Relaxed structures: Fd-3m Si(100) on I41/amd TiO2(112)

2 cells of Si(100) on 1 of TiO2(112), with [010] along [1-10]; the film is strained by +0.5% and −1.4% in the plane and +0.5% along its normal. The learned potential PET-MAD placed the film on the substrate, for up to three pairs of terminations. DFT then relaxed up to 6 Å on each side of the interface, with the rest of the substrate held and the rest of the film rigid, and the same atoms of each slab alone.

The strained slab of Fd-3m Si(100) alone (H4Si34), relaxed in r2SCAN+rVV10:
38
Lattice="5.3533 0 0 0 5.4594 0 0 0 36" pbc="T T F"
Si 0.979 4.603 6.236
Si 2.531 0.732 6.892
Si 4.632 0.005 7.64
Si 1.845 2.861 7.605
Si 0.505 1.471 9.018
Si 3.304 4.061 9.024
Si 1.911 0.043 10.335
Si 4.59 2.775 10.466
Si 3.246 1.41 11.766
Si 0.57 4.14 11.766
Si 4.585 0.045 13.13
Si 1.908 2.775 13.13
Si 0.57 1.41 14.493
Si 3.246 4.14 14.493
Si 1.908 0.045 15.857
Si 4.585 2.775 15.857
Si 3.246 1.41 17.221
Si 0.57 4.14 17.221
Si 4.585 0.045 18.585
Si 1.908 2.775 18.585
Si 0.57 1.41 19.949
Si 3.246 4.14 19.949
Si 1.908 0.045 21.313
Si 4.585 2.775 21.313
Si 3.246 1.41 22.677
Si 0.57 4.14 22.677
Si 4.586 0.047 24.036
Si 1.909 2.777 24.036
Si 0.588 1.397 25.398
Si 3.265 4.127 25.398
Si 1.931 0.032 26.758
Si 4.607 2.762 26.758
Si 3.034 1.627 28.054
Si 0.357 4.357 28.054
H 1.978 2.647 28.275
H 4.655 5.377 28.275
H 3.439 1.249 29.43
H 0.762 3.979 29.43
